Relaxed structures from a DFT study of these cases:
- tricarbonyl(2,3-dimethylbutadiene)ruthenium adsorbed on a full inhibitor layer of aniline (bound by aniline → C6H6N* + ½ H2; 5.4 per nm²) on bare Cu(111)
- tricarbonyl(2,3-dimethylbutadiene)ruthenium adsorbed on a full inhibitor layer of aniline (bound by aniline → C6H6N* + ½ H2; 5.4 per nm²), less one molecule per cell, on bare Cu(111)

They can include metastable forms and reference structures, such as a clean host or a free molecule. Learned potentials proposed many of the starting structures, and made any amorphous part.

A slab (C57Cu108H58N8O3Ru), relaxed in r2SCAN+rVV10 with the first 54 atoms held:
235
Lattice="13.0813 0 0 -6.5407 11.3288 0 0 0 32.5" pbc="T T F"
Cu 2.907 0 6
Cu 7.267 0 6
Cu 11.628 0 6
Cu 0.727 1.259 6
Cu 5.087 1.259 6
Cu 9.448 1.259 6
Cu -1.454 2.518 6
Cu 2.907 2.518 6
Cu 7.267 2.518 6
Cu 0.727 3.776 6
Cu 5.087 3.776 6
Cu 9.448 3.776 6
Cu -1.454 5.035 6
Cu 2.907 5.035 6
Cu 7.267 5.035 6
Cu -3.634 6.294 6
Cu 0.727 6.294 6
Cu 5.087 6.294 6
Cu -1.454 7.553 6
Cu 2.907 7.553 6
Cu 7.267 7.553 6
Cu -3.634 8.811 6
Cu 0.727 8.811 6
Cu 5.087 8.811 6
Cu -5.814 10.07 6
Cu -1.453 10.07 6
Cu 2.907 10.07 6
Cu 1.454 0 8.056
Cu 5.814 0 8.056
Cu 10.174 0 8.056
Cu -0.727 1.259 8.056
Cu 3.634 1.259 8.056
Cu 7.994 1.259 8.056
Cu 1.454 2.518 8.056
Cu 5.814 2.518 8.056
Cu 10.174 2.518 8.056
Cu -0.727 3.776 8.056
Cu 3.634 3.776 8.056
Cu 7.994 3.776 8.056
Cu -2.907 5.035 8.056
Cu 1.454 5.035 8.056
Cu 5.814 5.035 8.056
Cu -0.727 6.294 8.056
Cu 3.634 6.294 8.056
Cu 7.994 6.294 8.056
Cu -2.907 7.553 8.056
Cu 1.454 7.553 8.056
Cu 5.814 7.553 8.056
Cu -5.087 8.811 8.056
Cu -0.727 8.811 8.056
Cu 3.634 8.811 8.056
Cu -2.907 10.07 8.056
Cu 1.454 10.07 8.056
Cu 5.814 10.07 8.056
Cu 8.682 0.004 10.064
Cu 6.529 1.212 10.089
Cu 2.172 1.283 10.14
Cu 10.898 1.257 10.099
Cu 4.347 2.502 10.087
Cu 8.715 2.522 10.085
Cu 10.894 3.746 10.09
Cu 2.182 3.78 10.11
Cu 6.49 3.75 10.095
Cu 0.015 5.045 10.077
Cu 4.327 5.007 10.134
Cu 8.744 4.997 10.132
Cu -2.227 6.278 10.096
Cu 2.192 6.318 10.121
Cu 6.561 6.274 10.089
Cu 0.024 7.546 10.132
Cu 4.369 7.54 10.078
Cu -2.193 8.791 10.07
Cu 2.172 8.8 10.079
Cu -0.04 10.045 10.13
Cu 4.387 10.04 10.065
Cu -4.353 10.055 10.114
Cu -6.518 11.32 10.097
Cu -2.229 11.306 10.125
Cu -0.023 2.475 10.158
Cu 8.72 7.543 10.156
Cu 6.54 8.746 10.168
Cu -1.434 5.038 12.024
Cu -1.444 7.499 12.041
Cu 2.92 10.159 11.977
Cu 11.632 0.008 12.063
Cu 5.085 1.216 12.062
Cu 9.417 1.225 12.084
Cu 7.256 2.447 12.064
Cu 0.715 3.761 12.072
Cu 7.256 4.926 12.056
Cu 5.123 6.249 12.055
Cu 3.026 7.662 12.128
Cu -1.554 10.03 12.149
Cu 7.262 10.014 12.075
Cu 2.825 0.079 12.198
Cu -1.454 2.533 12.241
Cu 2.96 2.612 12.172
Cu 5.115 3.742 12.244
Cu 9.429 3.663 12.236
Cu 2.847 5.161 12.18
Cu 9.434 6.211 12.25
Cu 0.702 6.3 12.236
Cu -3.618 8.786 12.172
Cu 0.79 8.8 12.18
Cu 5.153 8.817 12.233
Cu 0.679 11.309 12.23
Cu 0.69 1.243 12.278
Cu 7.277 7.432 12.301
N 3.961 3.326 13.831
N 1.891 5.986 13.817
N 3.89 8.595 13.772
N -2.622 9.369 13.831
N 0.548 10.063 13.76
N 1.821 0.758 13.875
N 10.766 3.317 13.857
N 8.371 6.744 13.902
H 7.288 4.23 13.955
H -2.339 4.322 14.045
H -1.511 6.871 14
H 2.33 6.879 14.04
H 3.405 9.474 13.97
H -0.363 9.648 13.961
H 3.506 4.198 14.096
H 7.135 9.666 14.08
H 5.187 0.913 14.194
H 2.279 1.617 14.174
H -3.058 10.229 14.16
H 0.731 3.575 14.275
H -4.304 7.607 14.258
H 11.62 0.801 14.379
H 5.096 6.232 14.358
H 8.35 0.974 14.541
C 7.593 4.636 14.926
C 1.515 0.049 15.045
C 4.327 2.713 15.039
C 8.138 5.922 15.017
C -1.689 7.375 14.957
C 4.289 8.122 15.032
C -2.259 8.653 14.987
C -5.634 10.119 15.028
C 1.086 10.339 15.036
C 4.942 1.459 15.11
C 10.902 2.701 15.11
C 1.552 5.421 15.052
C 0.972 4.156 15.17
C 4.883 6.872 15.218
C 8.221 0.237 15.332
C 11.385 1.396 15.264
H 6.998 2.842 15.92
H 0.418 8.471 15.852
C 7.412 3.835 16.041
H 3.617 9.903 16.027
H -0.92 5.714 16.06
C -1.354 6.703 16.122
H 6.777 8.428 16.138
C 0.873 9.426 16.078
C 4.045 3.369 16.248
H 3.563 4.337 16.223
H 10.235 4.441 16.175
C 1.824 6.134 16.231
H 2.268 7.118 16.166
C 4.054 8.921 16.16
C -2.483 9.221 16.249
C 7.228 9.408 16.195
C 1.86 0.58 16.298
C 5.264 0.894 16.336
H 2.339 1.549 16.345
C 10.627 3.437 16.273
C 8.471 6.376 16.305
H -2.939 10.2 16.307
C 0.694 3.622 16.417
H -4.187 7.364 16.421
H -0.801 11.255 16.368
C 11.622 0.873 16.525
H 0.255 2.639 16.482
C 5.198 6.431 16.495
C 8.528 0.563 16.645
H 5.655 5.461 16.617
H 5.479 11.201 16.614
H 8.93 1.542 16.857
C 7.743 4.304 17.308
C 8.268 5.586 17.427
C -1.568 7.29 17.364
C 4.365 8.473 17.432
C -2.138 8.556 17.415
C 1.198 9.752 17.384
C -5.506 9.946 17.431
C 4.983 1.555 17.525
C 4.37 2.8 17.467
C 10.866 2.91 17.532
C 1.533 5.6 17.474
C -4.93 11.21 17.47
C 0.97 4.334 17.58
C 4.934 7.218 17.611
C 11.379 1.625 17.67
C 1.748 10.995 17.678
H 7.6 3.669 18.174
H 1.016 9.029 18.172
H -1.298 6.759 18.269
H 4.164 9.12 18.279
H 7.399 9.382 18.337
H 1.893 0.33 18.417
H 4.127 3.337 18.376
H 10.654 3.519 18.405
H 8.538 5.987 18.399
H 1.748 6.193 18.356
H -2.329 9.038 18.368
H 5.242 1.098 18.473
H 0.736 3.902 18.546
H 11.585 1.207 18.649
H 5.194 6.866 18.603
H 1.989 11.264 18.701
H 5.627 4.778 19.576
H 3.509 5.08 19.642
C 6.087 4.5 20.523
H 7.124 4.838 20.51
O 7.299 8.217 20.529
H 6.101 3.405 20.571
H 2.867 3.76 20.622
C 3.07 4.836 20.609
O 2.745 8.71 20.558
H 2.111 5.349 20.686
C 6.37 7.862 21.102
C 3.574 8.16 21.128
C 5.371 5.047 21.72
C 3.953 5.2 21.763
Ru 4.895 7.176 22.099
H 7.172 5.524 22.794
C 6.091 5.499 22.88
H 2.36 6.042 22.935
C 3.413 5.787 22.958
C 5.036 8.297 23.644
H 5.735 5.254 23.872
H 3.769 5.469 23.93
O 5.113 8.915 24.604

A slab (C57Cu108H58N8O3Ru), relaxed in r2SCAN+rVV10 with the first 54 atoms held:
235
Lattice="13.0813 0 0 -6.5407 11.3288 0 0 0 32.5" pbc="T T F"
Cu 2.907 0 6
Cu 7.267 0 6
Cu 11.628 0 6
Cu 0.727 1.259 6
Cu 5.087 1.259 6
Cu 9.448 1.259 6
Cu -1.454 2.518 6
Cu 2.907 2.518 6
Cu 7.267 2.518 6
Cu 0.727 3.776 6
Cu 5.087 3.776 6
Cu 9.448 3.776 6
Cu -1.454 5.035 6
Cu 2.907 5.035 6
Cu 7.267 5.035 6
Cu -3.634 6.294 6
Cu 0.727 6.294 6
Cu 5.087 6.294 6
Cu -1.454 7.553 6
Cu 2.907 7.553 6
Cu 7.267 7.553 6
Cu -3.634 8.811 6
Cu 0.727 8.811 6
Cu 5.087 8.811 6
Cu -5.814 10.07 6
Cu -1.453 10.07 6
Cu 2.907 10.07 6
Cu 1.454 0 8.056
Cu 5.814 0 8.056
Cu 10.174 0 8.056
Cu -0.727 1.259 8.056
Cu 3.634 1.259 8.056
Cu 7.994 1.259 8.056
Cu 1.454 2.518 8.056
Cu 5.814 2.518 8.056
Cu 10.174 2.518 8.056
Cu -0.727 3.776 8.056
Cu 3.634 3.776 8.056
Cu 7.994 3.776 8.056
Cu -2.907 5.035 8.056
Cu 1.454 5.035 8.056
Cu 5.814 5.035 8.056
Cu -0.727 6.294 8.056
Cu 3.634 6.294 8.056
Cu 7.994 6.294 8.056
Cu -2.907 7.553 8.056
Cu 1.454 7.553 8.056
Cu 5.814 7.553 8.056
Cu -5.087 8.811 8.056
Cu -0.727 8.811 8.056
Cu 3.634 8.811 8.056
Cu -2.907 10.07 8.056
Cu 1.454 10.07 8.056
Cu 5.814 10.07 8.056
Cu 8.682 0.003 10.063
Cu 6.529 1.212 10.089
Cu 2.172 1.284 10.139
Cu 10.898 1.257 10.099
Cu 4.347 2.503 10.086
Cu 8.715 2.523 10.086
Cu 10.893 3.746 10.091
Cu 2.182 3.78 10.11
Cu 6.489 3.75 10.095
Cu 0.014 5.045 10.077
Cu 4.326 5.007 10.134
Cu 8.744 4.997 10.133
Cu -2.227 6.278 10.096
Cu 2.191 6.318 10.121
Cu 6.561 6.273 10.089
Cu 0.023 7.546 10.132
Cu 4.369 7.54 10.078
Cu -2.194 8.791 10.07
Cu 2.171 8.8 10.079
Cu -0.04 10.045 10.13
Cu 4.387 10.039 10.065
Cu -4.353 10.055 10.113
Cu -6.519 11.32 10.096
Cu -2.229 11.306 10.124
Cu -0.024 2.476 10.157
Cu 8.719 7.543 10.156
Cu 6.539 8.745 10.167
Cu -1.434 5.039 12.024
Cu -1.445 7.5 12.041
Cu 2.919 10.159 11.977
Cu 11.631 0.008 12.063
Cu 5.085 1.217 12.06
Cu 9.417 1.225 12.084
Cu 7.255 2.448 12.065
Cu 0.714 3.762 12.071
Cu 7.256 4.926 12.057
Cu 5.122 6.25 12.054
Cu 3.026 7.662 12.129
Cu -1.555 10.03 12.148
Cu 7.261 10.014 12.073
Cu 2.824 0.08 12.197
Cu -1.454 2.534 12.24
Cu 2.959 2.613 12.171
Cu 5.115 3.743 12.244
Cu 9.429 3.663 12.24
Cu 2.846 5.161 12.18
Cu 9.433 6.212 12.25
Cu 0.702 6.301 12.236
Cu -3.619 8.787 12.171
Cu 0.789 8.801 12.181
Cu 5.152 8.818 12.234
Cu 0.678 11.31 12.228
Cu 0.689 1.244 12.276
Cu 7.275 7.433 12.301
N 3.96 3.328 13.83
N 1.89 5.987 13.818
N 3.889 8.597 13.774
N -2.625 9.372 13.83
N 0.547 10.066 13.758
N 1.821 0.761 13.873
N 10.765 3.323 13.856
N 8.368 6.745 13.901
H 7.281 4.232 13.96
H -2.333 4.328 14.044
H -1.514 6.873 14.001
H 2.33 6.88 14.04
H 3.403 9.475 13.969
H -0.365 9.652 13.96
H 3.504 4.201 14.094
H 7.131 9.67 14.08
H 5.184 0.915 14.194
H 2.279 1.62 14.171
H -3.061 10.232 14.158
H 0.73 3.577 14.278
H -4.306 7.608 14.256
H 11.619 0.807 14.38
H 5.094 6.234 14.367
H 8.347 0.978 14.538
C 7.589 4.64 14.93
C 1.513 0.053 15.043
C 4.327 2.716 15.038
C 8.135 5.926 15.018
C -1.692 7.378 14.957
C 4.287 8.126 15.035
C -2.261 8.657 14.987
C -5.637 10.124 15.028
C 1.084 10.343 15.034
C 4.941 1.462 15.109
C 10.899 2.707 15.11
C 1.55 5.424 15.053
C 0.97 4.159 15.172
C 4.88 6.876 15.225
C 8.218 0.241 15.33
C 11.383 1.402 15.264
H 6.992 2.849 15.929
H 0.415 8.476 15.851
C 7.408 3.841 16.047
H 3.614 9.909 16.026
H -0.923 5.719 16.063
C -1.357 6.708 16.123
H 6.773 8.435 16.14
C 0.87 9.431 16.077
C 4.047 3.373 16.246
H 3.565 4.341 16.221
H 10.231 4.447 16.174
C 1.821 6.139 16.231
H 2.264 7.123 16.165
C 4.05 8.927 16.162
C -2.485 9.227 16.248
C 7.225 9.415 16.196
C 1.859 0.586 16.296
C 5.263 0.897 16.335
H 2.338 1.555 16.341
C 10.623 3.442 16.273
C 8.47 6.382 16.304
H -2.941 10.205 16.305
C 0.692 3.627 16.421
H -4.187 7.37 16.417
H -0.803 11.257 16.367
C 11.618 0.878 16.525
H 0.253 2.644 16.487
C 5.193 6.438 16.503
C 8.524 0.569 16.643
H 5.65 5.468 16.628
H 5.475 11.207 16.615
H 8.926 1.548 16.855
C 7.742 4.313 17.313
C 8.268 5.594 17.428
C -1.571 7.297 17.365
C 4.358 8.482 17.435
C -2.139 8.563 17.414
C 1.193 9.758 17.383
C -5.509 9.954 17.431
C 4.985 1.56 17.524
C 4.373 2.805 17.466
C 10.861 2.916 17.532
C 1.53 5.607 17.475
C -4.932 11.218 17.468
C 0.968 4.34 17.583
C 4.927 7.227 17.617
C 11.374 1.631 17.67
C 1.742 11.002 17.677
H 7.599 3.68 18.18
H 1.01 9.036 18.171
H -1.3 6.766 18.27
H 4.157 9.13 18.281
H 7.394 9.392 18.338
H 1.89 0.338 18.415
H 4.133 3.344 18.375
H 10.647 3.525 18.404
H 8.542 5.996 18.399
H 1.745 6.201 18.357
H -2.329 9.047 18.367
H 5.245 1.103 18.472
H 0.734 3.909 18.549
H 11.58 1.213 18.649
H 5.184 6.876 18.611
H 1.982 11.272 18.699
H 5.612 4.808 19.576
H 3.492 5.056 19.635
C 6.095 4.577 20.525
H 7.107 4.983 20.498
O 2.58 8.629 20.512
H 6.183 3.487 20.591
H 2.919 3.696 20.603
C 3.066 4.781 20.6
O 7.153 8.359 20.566
H 2.082 5.243 20.68
C 6.231 7.96 21.122
C 3.423 8.119 21.102
C 5.351 5.095 21.717
C 3.929 5.182 21.757
Ru 4.776 7.202 22.094
H 7.125 5.659 22.793
C 6.047 5.584 22.877
C 3.357 5.744 22.949
H 2.293 5.95 22.922
C 4.842 8.33 23.638
H 5.702 5.322 23.87
H 3.725 5.45 23.923
O 4.877 8.957 24.595

A slab (C57Cu108H58N8O3Ru), relaxed in r2SCAN+rVV10 with the first 54 atoms held:
235
Lattice="13.0813 0 0 -6.5407 11.3288 0 0 0 32.5" pbc="T T F"
Cu 2.907 0 6
Cu 7.267 0 6
Cu 11.628 0 6
Cu 0.727 1.259 6
Cu 5.087 1.259 6
Cu 9.448 1.259 6
Cu -1.454 2.518 6
Cu 2.907 2.518 6
Cu 7.267 2.518 6
Cu 0.727 3.776 6
Cu 5.087 3.776 6
Cu 9.448 3.776 6
Cu -1.454 5.035 6
Cu 2.907 5.035 6
Cu 7.267 5.035 6
Cu -3.634 6.294 6
Cu 0.727 6.294 6
Cu 5.087 6.294 6
Cu -1.454 7.553 6
Cu 2.907 7.553 6
Cu 7.267 7.553 6
Cu -3.634 8.811 6
Cu 0.727 8.811 6
Cu 5.087 8.811 6
Cu -5.814 10.07 6
Cu -1.453 10.07 6
Cu 2.907 10.07 6
Cu 1.454 0 8.056
Cu 5.814 0 8.056
Cu 10.174 0 8.056
Cu -0.727 1.259 8.056
Cu 3.634 1.259 8.056
Cu 7.994 1.259 8.056
Cu 1.454 2.518 8.056
Cu 5.814 2.518 8.056
Cu 10.174 2.518 8.056
Cu -0.727 3.776 8.056
Cu 3.634 3.776 8.056
Cu 7.994 3.776 8.056
Cu -2.907 5.035 8.056
Cu 1.454 5.035 8.056
Cu 5.814 5.035 8.056
Cu -0.727 6.294 8.056
Cu 3.634 6.294 8.056
Cu 7.994 6.294 8.056
Cu -2.907 7.553 8.056
Cu 1.454 7.553 8.056
Cu 5.814 7.553 8.056
Cu -5.087 8.811 8.056
Cu -0.727 8.811 8.056
Cu 3.634 8.811 8.056
Cu -2.907 10.07 8.056
Cu 1.454 10.07 8.056
Cu 5.814 10.07 8.056
Cu 6.536 1.236 10.066
Cu 10.856 1.207 10.094
Cu 2.19 1.29 10.135
Cu 0.01 2.479 10.094
Cu 4.346 2.514 10.078
Cu 10.901 3.746 10.096
Cu 2.179 3.808 10.103
Cu 6.5 3.753 10.098
Cu -0.034 5.039 10.145
Cu 4.324 5.017 10.128
Cu 8.743 4.99 10.124
Cu -2.221 6.235 10.148
Cu 2.177 6.347 10.122
Cu 6.569 6.283 10.092
Cu -0.009 7.515 10.079
Cu 4.361 7.543 10.062
Cu -2.18 8.786 10.09
Cu 2.165 8.835 10.072
Cu 6.56 8.758 10.116
Cu 4.336 10.029 10.101
Cu -4.328 10.059 10.102
Cu -0.047 10.068 10.109
Cu -6.517 11.316 10.078
Cu -2.216 11.297 10.141
Cu 2.17 11.29 10.089
Cu 8.75 2.488 10.152
Cu -4.34 7.55 10.157
Cu 5.086 1.247 12.045
Cu 11.634 2.395 12.041
Cu 5.123 6.269 12.042
Cu 0.679 8.764 12.019
Cu -5.768 10.018 12.045
Cu 5.145 11.268 12.03
Cu 7.181 0.004 12.107
Cu 7.259 2.49 12.075
Cu 0.697 3.728 12.066
Cu 7.268 4.947 12.06
Cu -1.455 7.453 12.06
Cu 3.002 7.803 12.091
Cu 5.244 8.774 12.122
Cu 2.861 0.097 12.183
Cu 9.439 1.085 12.222
Cu 0.72 1.244 12.249
Cu 2.968 2.661 12.156
Cu 5.121 3.779 12.241
Cu 2.826 5.218 12.161
Cu 0.67 6.293 12.235
Cu 9.421 6.251 12.219
Cu -3.551 8.846 12.185
Cu 9.468 3.637 12.267
Cu -1.479 4.898 12.273
Cu 7.316 7.458 12.285
Cu -1.431 10.021 12.27
H 2.142 10.19 13.293
N 2.03 11.175 13.54
N 3.972 8.759 13.603
H 3.701 9.736 13.67
N 1.866 0.801 13.849
N 3.91 3.465 13.817
N 1.875 6.082 13.818
N 8.426 6.875 13.903
N -2.546 9.518 13.875
H 11.484 1.581 14.001
N 10.482 4.109 13.978
H 2.323 6.981 13.987
H 2.314 1.67 14.131
H 3.458 4.345 14.061
H 7.192 4.444 14.086
H -1.295 7.102 14.124
H 7.229 9.691 14.102
H 5.118 1.071 14.172
H -4.194 7.728 14.214
H -3.016 10.373 14.166
H 10.088 4.984 14.32
H 5.007 6.365 14.344
H 0.702 3.717 14.397
C 4.292 8.329 14.895
C 1.667 11.241 14.875
C 1.5 0.147 15.027
C 11.282 2.016 14.984
C 4.248 2.859 15.028
C 7.475 4.905 15.038
H 1.146 9.148 14.999
C -5.631 10.208 15.041
C 4.853 1.601 15.091
H 8.467 2.035 15.065
C 10.747 3.324 15.071
C 1.532 5.593 15.078
C 8.1 6.158 15.059
C -1.565 7.594 15.065
C -2.192 8.845 15.053
C 4.788 7.051 15.166
C 0.948 4.336 15.263
C 8.257 1.11 15.591
C 1.277 10.068 15.566
H 3.764 10.205 15.786
H 12.058 0.306 15.984
C 4.078 9.189 15.98
C 11.591 1.276 16.098
H 6.677 3.272 16.141
H 2.24 7.351 16.1
C 3.954 3.503 16.242
C 7.19 4.221 16.207
H 3.494 4.481 16.22
H -0.84 5.956 16.22
C 1.808 6.365 16.22
H 6.701 8.589 16.203
C 7.141 9.575 16.232
H 5.581 0.03 16.316
C 1.76 0.752 16.268
C 5.122 1.006 16.309
H 2.234 1.723 16.288
C 8.428 6.684 16.32
C -1.29 6.937 16.254
C -2.518 9.408 16.299
H -3.038 10.355 16.325
C 10.476 3.807 16.375
H -4.159 7.643 16.373
C 0.7 3.862 16.54
H 10.046 4.794 16.484
C 4.998 6.643 16.472
H 0.277 2.878 16.654
H 5.381 5.654 16.657
C 1.091 10.062 16.929
C 8.018 1.12 16.964
C 4.255 8.763 17.284
C 11.368 1.784 17.4
H 0.803 9.141 17.422
C 1.436 0.12 17.459
C 4.817 1.645 17.505
H 7.898 2.085 17.452
C 4.24 2.908 17.46
C 10.805 3.083 17.496
C 7.504 4.766 17.45
C 1.563 5.882 17.493
C 8.124 6.009 17.491
C -1.591 7.523 17.48
C 4.716 7.481 17.545
C -2.204 8.77 17.489
C -5.687 10.187 17.456
C 1.01 4.619 17.665
C 1.209 11.253 17.666
H 4.05 9.446 18.095
H 11.989 1.392 18.201
H 1.809 6.502 18.348
H 1.663 0.623 18.395
Cu 9.685 0.91 18.357
H 4 3.442 18.374
H 7.234 4.244 18.359
H 8.383 6.469 18.44
H -1.357 7.003 18.402
H -2.474 9.249 18.425
H 7.139 9.682 18.379
H 5.033 1.166 18.452
H 10.65 3.538 18.469
H 4.873 7.139 18.561
H 0.833 4.222 18.658
H 0.848 11.274 18.688
O 5.001 10.708 19.811
C 10.649 0.122 19.902
O 7.046 2.433 19.85
H -0.639 3.115 19.915
C 8.055 1.968 20.155
H -2.04 4.652 20.204
H 0.049 1.631 20.586
H 9.338 4.815 20.656
C -0.418 2.583 20.839
C 10.338 4.595 21.033
Ru 9.575 1.3 21.097
H 0.321 3.171 21.393
C 11.453 2.366 21.694
H -2.482 5.391 21.737
C 10.366 3.282 21.754
C 2.087 11.206 21.932
H 12.03 0.381 22.289
C 11.296 1.16 22.46
H 8.357 3.467 22.507
O 1.544 10.38 22.511
C 9.257 2.864 22.578
H 10.928 1.207 23.477
H 9.438 2.474 23.572

A slab (C57Cu108H58N8O3Ru), relaxed in r2SCAN+rVV10 with the first 54 atoms held:
235
Lattice="13.0813 0 0 -6.5407 11.3288 0 0 0 32.5" pbc="T T F"
Cu 2.907 0 6
Cu 7.267 0 6
Cu 11.628 0 6
Cu 0.727 1.259 6
Cu 5.087 1.259 6
Cu 9.448 1.259 6
Cu -1.454 2.518 6
Cu 2.907 2.518 6
Cu 7.267 2.518 6
Cu 0.727 3.776 6
Cu 5.087 3.776 6
Cu 9.448 3.776 6
Cu -1.454 5.035 6
Cu 2.907 5.035 6
Cu 7.267 5.035 6
Cu -3.634 6.294 6
Cu 0.727 6.294 6
Cu 5.087 6.294 6
Cu -1.454 7.553 6
Cu 2.907 7.553 6
Cu 7.267 7.553 6
Cu -3.634 8.811 6
Cu 0.727 8.811 6
Cu 5.087 8.811 6
Cu -5.814 10.07 6
Cu -1.453 10.07 6
Cu 2.907 10.07 6
Cu 1.454 0 8.056
Cu 5.814 0 8.056
Cu 10.174 0 8.056
Cu -0.727 1.259 8.056
Cu 3.634 1.259 8.056
Cu 7.994 1.259 8.056
Cu 1.454 2.518 8.056
Cu 5.814 2.518 8.056
Cu 10.174 2.518 8.056
Cu -0.727 3.776 8.056
Cu 3.634 3.776 8.056
Cu 7.994 3.776 8.056
Cu -2.907 5.035 8.056
Cu 1.454 5.035 8.056
Cu 5.814 5.035 8.056
Cu -0.727 6.294 8.056
Cu 3.634 6.294 8.056
Cu 7.994 6.294 8.056
Cu -2.907 7.553 8.056
Cu 1.454 7.553 8.056
Cu 5.814 7.553 8.056
Cu -5.087 8.811 8.056
Cu -0.727 8.811 8.056
Cu 3.634 8.811 8.056
Cu -2.907 10.07 8.056
Cu 1.454 10.07 8.056
Cu 5.814 10.07 8.056
Cu 8.691 0.05 10.109
Cu 6.532 1.212 10.089
Cu 10.88 1.245 10.085
Cu 2.18 1.275 10.149
Cu -0.011 2.466 10.137
Cu 4.348 2.5 10.085
Cu 8.727 2.537 10.104
Cu 6.499 3.744 10.088
Cu 10.885 3.748 10.087
Cu 2.191 3.779 10.11
Cu 0.013 5.043 10.081
Cu 4.326 5.002 10.134
Cu 8.736 4.995 10.108
Cu -2.232 6.26 10.1
Cu 2.186 6.319 10.122
Cu 6.555 6.274 10.079
Cu 0.023 7.549 10.133
Cu 4.363 7.537 10.076
Cu -2.19 8.783 10.068
Cu 2.168 8.81 10.079
Cu -4.346 10.046 10.117
Cu 4.381 10.037 10.063
Cu -0.032 10.051 10.134
Cu -6.512 11.317 10.094
Cu -2.226 11.3 10.127
Cu 8.724 7.533 10.154
Cu 6.537 8.743 10.161
Cu 7.239 2.451 12.041
Cu 7.236 4.934 12.02
Cu -1.436 5.002 12.039
Cu -1.452 7.472 12.04
Cu 2.917 10.18 11.974
Cu 5.117 11.301 12.039
Cu 5.083 1.198 12.06
Cu -1.416 2.508 12.128
Cu 0.715 3.744 12.056
Cu 5.115 6.251 12.052
Cu 3.02 7.674 12.123
Cu -1.558 10.008 12.145
Cu 7.272 9.989 12.073
Cu 2.832 0.05 12.211
Cu 9.444 1.296 12.199
Cu 2.962 2.6 12.173
Cu 2.846 5.168 12.182
Cu 9.436 6.15 12.214
Cu 0.7 6.296 12.235
Cu -3.617 8.755 12.182
Cu 0.779 8.807 12.183
Cu 5.153 8.804 12.237
Cu 0.708 1.215 12.296
Cu 5.116 3.734 12.256
Cu 7.288 7.419 12.269
Cu 0.694 11.319 12.259
N 10.248 2.545 13.526
H 9.817 3.466 13.468
N 1.888 6.034 13.831
N 3.876 8.611 13.789
N 0.527 10.073 13.798
N 1.823 0.696 13.919
N 3.957 3.277 13.851
H 7.415 4.063 13.949
N 8.429 6.583 13.928
N -2.624 9.272 13.871
H 3.39 9.489 13.977
H -0.385 9.639 13.957
H 3.508 4.154 14.112
H -1.487 6.785 14.068
H 2.304 6.933 14.064
H 7.096 9.624 14.116
H 5.129 0.836 14.225
H 2.291 1.549 14.216
H 0.824 3.59 14.165
H -3.063 10.136 14.187
H 5.04 6.235 14.337
H -4.242 7.452 14.266
H 11.23 0.25 14.514
H 8.329 0.93 14.704
C 10.729 2.321 14.799
C 7.588 4.516 14.933
C 1.578 5.419 15.039
C 8.133 5.813 15.026
C -1.697 7.286 15.018
C 4.254 8.122 15.042
C -2.282 8.56 15.031
C 4.899 1.393 15.136
C 4.305 2.659 15.056
C 1.046 4.128 15.091
C -5.668 10.067 15.066
C 1.037 10.285 15.089
C -5.032 11.315 15.083
C 11.2 1.075 15.226
C 4.834 6.861 15.208
H -2.38 4.41 15.347
C 8.181 0.161 15.459
C 10.788 3.396 15.731
H 0.37 8.377 15.801
H 6.738 2.822 15.936
C 7.228 3.78 16.06
H -0.868 5.673 16.144
C 0.816 9.32 16.084
H 3.573 9.872 16.079
H 3.565 4.295 16.233
C -1.359 6.635 16.197
H 6.705 8.388 16.169
C 4.013 8.891 16.191
C 7.176 9.359 16.232
C 1.872 0.495 16.344
H 0.449 2.491 16.291
C 4.035 3.322 16.265
C 0.828 3.5 16.298
C 1.836 6.067 16.26
C 8.397 6.293 16.335
H 2.245 7.069 16.253
C -2.535 9.128 16.291
H -3.001 10.102 16.338
C 5.212 0.833 16.367
H 2.393 1.44 16.398
H 8.867 7.261 16.449
H -0.874 11.183 16.405
C 11.585 0.86 16.545
C 5.118 6.388 16.477
H 5.528 5.398 16.578
C 8.483 0.398 16.792
H 5.388 11.204 16.833
Cu 9.148 3.422 16.917
H 8.934 1.348 17.082
C 11.175 3.168 17.075
C 7.422 4.308 17.366
C -1.601 7.222 17.434
C 1.121 9.57 17.409
C 11.534 1.874 17.488
C 4.353 2.761 17.49
C 1.091 4.144 17.504
C 1.592 5.44 17.471
C 8.053 5.576 17.463
C 4.309 8.411 17.455
C -2.2 8.477 17.467
C -5.555 9.884 17.473
C -4.942 11.131 17.514
C 4.951 1.507 17.555
C 4.862 7.146 17.614
H -1.696 4.02 17.715
C 1.679 10.79 17.78
H 0.924 8.803 18.149
H 6.96 3.832 18.223
H -1.316 6.711 18.347
H 4.101 9.037 18.317
H 4.123 3.315 18.395
H 0.918 3.633 18.445
H 1.815 5.971 18.391
H 8.232 6.012 18.441
H -2.411 8.965 18.413
H 7.327 9.321 18.378
H 1.903 0.238 18.461
H 5.201 1.05 18.506
H 11.851 1.696 18.507
H 5.092 6.753 18.598
H 1.92 11.001 18.815
H 8.863 3.085 19.259
H 10.173 4.524 19.559
H 8.058 1.671 20.066
C 8.853 2.408 20.109
H 10.824 0.046 20.233
C -2.407 4.353 20.505
C 10.1 1.993 20.69
H 0.026 2.442 20.746
H -1.742 5.155 20.803
C 11.064 3.024 20.893
C 10.339 0.564 21.069
O 7.107 5.71 21.205
H 9.394 0.055 21.26
C -0.68 2.765 21.519
C 7.868 4.917 21.528
H 10.975 0.451 21.946
Ru 9.181 3.588 21.929
H -0.28 3.677 21.962
H -0.708 1.991 22.284
C 8.13 2.416 23.013
C 10.013 4.408 23.445
O 7.499 1.685 23.63
O -2.543 4.899 24.336
